Relaxed structures from a DFT study of these cases:
- a 2-atom Au cluster on Ru(0001), with a quarter layer of O in hcp hollows (2×2)
- a single Au adatom on Ru(0001), with a quarter layer of O in hcp hollows (2×2)
- a 3-atom Au cluster on Ru(0001), with a quarter layer of O in hcp hollows (2×2)
- a 4-atom Au cluster on Ru(0001), with a quarter layer of O in hcp hollows (2×2)
- a 5-atom Au cluster on Ru(0001), with a quarter layer of O in hcp hollows (2×2)
- a 6-atom Au cluster on Ru(0001), with a quarter layer of O in hcp hollows (2×2)

They can include metastable forms and reference structures, such as a clean host or a free molecule. Learned potentials proposed many of the starting structures, and made any amorphous part.

A slab (Au6O4Ru64), relaxed in r2SCAN+rVV10 with the first 32 atoms held:
74
Lattice="10.788 0 0 -5.394 9.3427 0 0 0 26" pbc="T T F"
Ru -0.004 1.56 2
Ru 2.693 1.56 2
Ru 5.39 1.56 2
Ru 8.087 1.56 2
Ru -1.353 3.896 2
Ru 1.344 3.896 2
Ru 4.041 3.896 2
Ru 6.738 3.896 2
Ru -2.701 6.231 2
Ru -0.004 6.231 2
Ru 2.693 6.231 2
Ru 5.39 6.231 2
Ru -4.05 8.567 2
Ru -1.353 8.567 2
Ru 1.344 8.567 2
Ru 4.041 8.567 2
Ru 1.344 0.781 4.126
Ru 4.041 0.781 4.126
Ru 6.738 0.781 4.126
Ru 9.435 0.781 4.126
Ru -0.004 3.117 4.126
Ru 2.693 3.117 4.126
Ru 5.39 3.117 4.126
Ru 8.087 3.117 4.126
Ru -1.353 5.453 4.126
Ru 1.344 5.453 4.126
Ru 4.041 5.453 4.126
Ru 6.738 5.453 4.126
Ru -2.701 7.788 4.126
Ru -0.004 7.788 4.126
Ru 2.693 7.788 4.126
Ru 5.39 7.788 4.126
Ru 8.085 1.541 6.249
Ru -0.006 1.571 6.22
Ru 5.392 1.558 6.217
Ru -2.704 6.233 6.238
Ru 2.683 6.227 6.22
Ru 1.36 8.578 6.249
Ru 4.029 8.574 6.248
Ru 2.694 1.532 6.273
Ru -1.343 3.905 6.276
Ru 1.337 3.9 6.279
Ru 4.066 3.908 6.273
Ru 6.718 3.898 6.261
Ru -0.008 6.219 6.276
Ru 5.385 6.21 6.261
Ru -4.034 8.581 6.261
Ru -1.365 8.584 6.261
Ru 6.837 0.724 8.334
Ru 9.336 0.722 8.33
Ru 2.688 3.119 8.336
Ru 8.089 3.114 8.292
Ru 6.645 5.404 8.35
Ru -0.001 7.787 8.292
Ru 5.392 7.787 8.263
Ru -2.706 7.894 8.35
Ru 2.694 7.904 8.33
Ru 1.414 0.72 8.363
Ru 3.998 0.727 8.373
Ru -0.019 3.178 8.381
Ru 5.415 3.182 8.373
Ru -1.323 5.435 8.383
Ru 1.284 5.434 8.381
Ru 4.129 5.423 8.363
O -0.052 1.447 9.467
O 5.489 1.502 9.496
O -2.823 6.302 9.484
O 2.766 6.328 9.467
Au 2.703 1.488 10.624
Au -1.521 3.817 10.608
Au 4.109 3.922 10.624
Au -0.02 6.416 10.608
Au 1.371 3.88 10.792
Au -0.216 4.796 12.749

A slab (Au6O4Ru64), relaxed in r2SCAN+rVV10 with the first 32 atoms held:
74
Lattice="10.788 0 0 -5.394 9.3427 0 0 0 26" pbc="T T F"
Ru -0.004 1.56 2
Ru 2.693 1.56 2
Ru 5.39 1.56 2
Ru 8.087 1.56 2
Ru -1.353 3.896 2
Ru 1.344 3.896 2
Ru 4.041 3.896 2
Ru 6.738 3.896 2
Ru -2.701 6.231 2
Ru -0.004 6.231 2
Ru 2.693 6.231 2
Ru 5.39 6.231 2
Ru -4.05 8.567 2
Ru -1.353 8.567 2
Ru 1.344 8.567 2
Ru 4.041 8.567 2
Ru 1.344 0.781 4.126
Ru 4.041 0.781 4.126
Ru 6.738 0.781 4.126
Ru 9.435 0.781 4.126
Ru -0.004 3.117 4.126
Ru 2.693 3.117 4.126
Ru 5.39 3.117 4.126
Ru 8.087 3.117 4.126
Ru -1.353 5.453 4.126
Ru 1.344 5.453 4.126
Ru 4.041 5.453 4.126
Ru 6.738 5.453 4.126
Ru -2.701 7.788 4.126
Ru -0.004 7.788 4.126
Ru 2.693 7.788 4.126
Ru 5.39 7.788 4.126
Ru -0.004 1.554 6.231
Ru 5.383 1.554 6.222
Ru -2.694 6.231 6.226
Ru 2.697 6.231 6.212
Ru 2.695 1.55 6.281
Ru 8.08 1.548 6.256
Ru -1.336 3.904 6.261
Ru 1.323 3.918 6.269
Ru 4.053 3.903 6.262
Ru 6.722 3.908 6.254
Ru 0.003 6.22 6.269
Ru 5.39 6.208 6.255
Ru -4.038 8.571 6.278
Ru -1.368 8.568 6.279
Ru 1.372 8.577 6.265
Ru 4.022 8.567 6.252
Ru 9.332 0.721 8.329
Ru 2.693 3.114 8.325
Ru 8.085 3.118 8.264
Ru 5.389 3.239 8.334
Ru -1.26 5.399 8.348
Ru 4.141 5.4 8.343
Ru 6.654 5.393 8.346
Ru -0.012 7.791 8.323
Ru 5.387 7.784 8.289
Ru 1.389 0.739 8.378
Ru 3.984 0.75 8.376
Ru 6.82 0.749 8.364
Ru -0.022 3.214 8.364
Ru 1.288 5.439 8.372
Ru -2.711 7.825 8.382
Ru 2.719 7.861 8.363
O -0.132 1.57 9.454
O 5.444 1.668 9.463
O -2.69 6.101 9.487
O 2.785 6.23 9.496
Au 1.297 3.951 10.602
Au -4.21 8.453 10.607
Au 1.36 8.539 10.594
Au 2.687 1.667 10.704
Au -1.311 8.513 10.713
Au -2.852 9.297 12.77

A slab (Au6O4Ru64), relaxed in RPBE with the first 32 atoms held:
74
Lattice="10.788 0 0 -5.394 9.3427 0 0 0 26" pbc="T T F"
Ru -0.004 1.56 2
Ru 2.693 1.56 2
Ru 5.39 1.56 2
Ru 8.087 1.56 2
Ru -1.353 3.896 2
Ru 1.344 3.896 2
Ru 4.041 3.896 2
Ru 6.738 3.896 2
Ru -2.701 6.231 2
Ru -0.004 6.231 2
Ru 2.693 6.231 2
Ru 5.39 6.231 2
Ru -4.05 8.567 2
Ru -1.353 8.567 2
Ru 1.344 8.567 2
Ru 4.041 8.567 2
Ru 1.344 0.781 4.126
Ru 4.041 0.781 4.126
Ru 6.738 0.781 4.126
Ru 9.435 0.781 4.126
Ru -0.004 3.117 4.126
Ru 2.693 3.117 4.126
Ru 5.39 3.117 4.126
Ru 8.087 3.117 4.126
Ru -1.353 5.453 4.126
Ru 1.344 5.453 4.126
Ru 4.041 5.453 4.126
Ru 6.738 5.453 4.126
Ru -2.701 7.788 4.126
Ru -0.004 7.788 4.126
Ru 2.693 7.788 4.126
Ru 5.39 7.788 4.126
Ru 2.693 6.231 6.249
Ru 2.695 1.544 6.343
Ru 8.08 1.544 6.303
Ru -0.001 1.552 6.279
Ru 5.381 1.561 6.279
Ru -1.336 3.898 6.303
Ru 1.326 3.909 6.318
Ru 4.043 3.902 6.314
Ru 6.728 3.909 6.303
Ru -2.696 6.238 6.279
Ru 0.001 6.226 6.315
Ru 5.388 6.209 6.319
Ru -4.037 8.576 6.343
Ru -1.367 8.573 6.343
Ru 1.365 8.576 6.319
Ru 4.034 8.565 6.314
Ru 8.087 3.117 8.34
Ru 9.34 0.729 8.413
Ru 2.684 3.122 8.414
Ru 5.392 3.226 8.413
Ru -1.259 5.396 8.413
Ru 1.27 5.427 8.447
Ru 4.101 5.401 8.447
Ru 0.004 7.793 8.414
Ru 5.39 7.778 8.414
Ru 2.708 7.865 8.447
Ru 1.384 0.75 8.493
Ru 3.995 0.762 8.493
Ru 6.817 0.763 8.459
Ru -0.027 3.194 8.459
Ru 6.683 5.394 8.459
Ru -2.695 7.838 8.493
O -0.16 1.554 9.615
O 5.463 1.697 9.615
O -2.619 6.099 9.615
O 2.693 6.231 9.615
Au 1.317 3.938 10.789
Au 5.366 6.186 10.789
Au 1.395 8.569 10.789
Au 2.67 1.615 10.945
Au -4.086 8.52 10.945
Au -1.294 8.559 10.945

A slab (Au6O4Ru64), relaxed in PBEsol with the first 32 atoms held:
74
Lattice="10.788 0 0 -5.394 9.3427 0 0 0 26" pbc="T T F"
Ru -0.004 1.56 2
Ru 2.693 1.56 2
Ru 5.39 1.56 2
Ru 8.087 1.56 2
Ru -1.353 3.896 2
Ru 1.344 3.896 2
Ru 4.041 3.896 2
Ru 6.738 3.896 2
Ru -2.701 6.231 2
Ru -0.004 6.231 2
Ru 2.693 6.231 2
Ru 5.39 6.231 2
Ru -4.05 8.567 2
Ru -1.353 8.567 2
Ru 1.344 8.567 2
Ru 4.041 8.567 2
Ru 1.344 0.781 4.126
Ru 4.041 0.781 4.126
Ru 6.738 0.781 4.126
Ru 9.435 0.781 4.126
Ru -0.004 3.117 4.126
Ru 2.693 3.117 4.126
Ru 5.39 3.117 4.126
Ru 8.087 3.117 4.126
Ru -1.353 5.453 4.126
Ru 1.344 5.453 4.126
Ru 4.041 5.453 4.126
Ru 6.738 5.453 4.126
Ru -2.701 7.788 4.126
Ru -0.004 7.788 4.126
Ru 2.693 7.788 4.126
Ru 5.39 7.788 4.126
Ru 8.081 1.544 6.247
Ru -0.004 1.553 6.232
Ru 5.383 1.563 6.232
Ru -1.337 3.898 6.247
Ru 6.728 3.908 6.247
Ru -2.695 6.235 6.232
Ru 2.693 6.231 6.207
Ru 2.696 1.543 6.27
Ru 1.322 3.912 6.255
Ru 4.05 3.905 6.252
Ru -0.001 6.219 6.252
Ru 5.386 6.204 6.255
Ru -4.037 8.578 6.27
Ru -1.369 8.572 6.27
Ru 1.37 8.577 6.255
Ru 4.029 8.57 6.252
Ru 8.087 3.117 8.248
Ru 9.335 0.727 8.316
Ru 6.819 0.758 8.347
Ru 2.692 3.122 8.294
Ru -0.025 3.199 8.347
Ru 5.393 3.231 8.316
Ru -1.255 5.393 8.316
Ru 1.269 5.426 8.342
Ru 4.102 5.4 8.342
Ru 6.678 5.394 8.347
Ru 0 7.786 8.294
Ru 5.386 7.785 8.294
Ru 2.708 7.867 8.342
Ru 1.386 0.752 8.362
Ru 3.995 0.759 8.363
Ru -2.697 7.839 8.363
O -0.132 1.554 9.449
O 5.449 1.674 9.449
O -2.632 6.123 9.449
O 2.693 6.231 9.468
Au 1.381 3.89 10.563
Au 5.377 6.266 10.563
Au 1.321 8.538 10.563
Au 2.666 1.581 10.696
Au -4.055 8.533 10.696
Au -1.321 8.579 10.696

A slab (Au6O4Ru64), relaxed in RPBE with the first 32 atoms held:
74
Lattice="10.788 0 0 -5.394 9.3427 0 0 0 26" pbc="T T F"
Ru -0.004 1.56 2
Ru 2.693 1.56 2
Ru 5.39 1.56 2
Ru 8.087 1.56 2
Ru -1.353 3.896 2
Ru 1.344 3.896 2
Ru 4.041 3.896 2
Ru 6.738 3.896 2
Ru -2.701 6.231 2
Ru -0.004 6.231 2
Ru 2.693 6.231 2
Ru 5.39 6.231 2
Ru -4.05 8.567 2
Ru -1.353 8.567 2
Ru 1.344 8.567 2
Ru 4.041 8.567 2
Ru 1.344 0.781 4.126
Ru 4.041 0.781 4.126
Ru 6.738 0.781 4.126
Ru 9.435 0.781 4.126
Ru -0.004 3.117 4.126
Ru 2.693 3.117 4.126
Ru 5.39 3.117 4.126
Ru 8.087 3.117 4.126
Ru -1.353 5.453 4.126
Ru 1.344 5.453 4.126
Ru 4.041 5.453 4.126
Ru 6.738 5.453 4.126
Ru -2.701 7.788 4.126
Ru -0.004 7.788 4.126
Ru 2.693 7.788 4.126
Ru 5.39 7.788 4.126
Ru 2.697 1.541 6.332
Ru 8.087 1.546 6.295
Ru -0.001 1.57 6.261
Ru 5.393 1.558 6.255
Ru -1.341 3.902 6.337
Ru 1.341 3.897 6.348
Ru 4.06 3.902 6.332
Ru 6.722 3.894 6.313
Ru -2.699 6.23 6.277
Ru -0.004 6.218 6.337
Ru 2.685 6.224 6.261
Ru 5.387 6.211 6.312
Ru -4.034 8.579 6.312
Ru -1.36 8.582 6.313
Ru 1.357 8.573 6.295
Ru 4.032 8.572 6.294
Ru 5.392 7.787 8.345
Ru 6.833 0.727 8.416
Ru 9.346 0.725 8.414
Ru 8.091 3.114 8.387
Ru 6.655 5.411 8.439
Ru 0 7.786 8.387
Ru -2.707 7.882 8.439
Ru 2.697 7.894 8.414
Ru 1.412 0.721 8.463
Ru 4.009 0.73 8.472
Ru 2.693 3.117 8.454
Ru -0.016 3.17 8.497
Ru 5.418 3.171 8.471
Ru -1.328 5.438 8.496
Ru 1.293 5.437 8.497
Ru 4.127 5.424 8.463
O -0.059 1.421 9.611
O 5.512 1.489 9.638
O -2.843 6.313 9.632
O 2.785 6.348 9.611
Au 2.719 1.444 10.814
Au -1.551 3.813 10.796
Au 4.155 3.931 10.813
Au -0.032 6.445 10.796
Au 1.37 3.88 11.009
Au -0.252 4.818 13.019

A slab (Au6O4Ru64), relaxed in PBEsol with the first 32 atoms held:
74
Lattice="10.788 0 0 -5.394 9.3427 0 0 0 26" pbc="T T F"
Ru -0.004 1.56 2
Ru 2.693 1.56 2
Ru 5.39 1.56 2
Ru 8.087 1.56 2
Ru -1.353 3.896 2
Ru 1.344 3.896 2
Ru 4.041 3.896 2
Ru 6.738 3.896 2
Ru -2.701 6.231 2
Ru -0.004 6.231 2
Ru 2.693 6.231 2
Ru 5.39 6.231 2
Ru -4.05 8.567 2
Ru -1.353 8.567 2
Ru 1.344 8.567 2
Ru 4.041 8.567 2
Ru 1.344 0.781 4.126
Ru 4.041 0.781 4.126
Ru 6.738 0.781 4.126
Ru 9.435 0.781 4.126
Ru -0.004 3.117 4.126
Ru 2.693 3.117 4.126
Ru 5.39 3.117 4.126
Ru 8.087 3.117 4.126
Ru -1.353 5.453 4.126
Ru 1.344 5.453 4.126
Ru 4.041 5.453 4.126
Ru 6.738 5.453 4.126
Ru -2.701 7.788 4.126
Ru -0.004 7.788 4.126
Ru 2.693 7.788 4.126
Ru 5.39 7.788 4.126
Ru 8.086 1.542 6.241
Ru -0.003 1.567 6.215
Ru 5.394 1.557 6.212
Ru -2.701 6.231 6.23
Ru 2.687 6.226 6.215
Ru 1.36 8.576 6.241
Ru 4.031 8.573 6.24
Ru 2.697 1.533 6.265
Ru -1.342 3.902 6.268
Ru 1.338 3.899 6.271
Ru 4.067 3.905 6.265
Ru 6.72 3.896 6.255
Ru -0.004 6.219 6.268
Ru 5.389 6.211 6.253
Ru -4.033 8.577 6.253
Ru -1.363 8.582 6.255
Ru 1.413 0.718 8.349
Ru 6.834 0.726 8.319
Ru 9.341 0.724 8.315
Ru 2.688 3.119 8.324
Ru 8.092 3.115 8.287
Ru 4.13 5.425 8.349
Ru 6.653 5.408 8.336
Ru 0 7.785 8.287
Ru 5.392 7.787 8.252
Ru -2.705 7.885 8.336
Ru 2.695 7.898 8.315
Ru 4.003 0.728 8.36
Ru -0.015 3.169 8.366
Ru 5.417 3.176 8.36
Ru -1.324 5.436 8.366
Ru 1.294 5.436 8.366
O -0.05 1.444 9.451
O 5.491 1.501 9.481
O -2.818 6.298 9.47
O 2.77 6.329 9.451
Au 2.7 1.506 10.589
Au -1.494 3.828 10.58
Au 4.092 3.916 10.589
Au -0.016 6.387 10.58
Au 1.368 3.882 10.757
Au -0.204 4.789 12.723
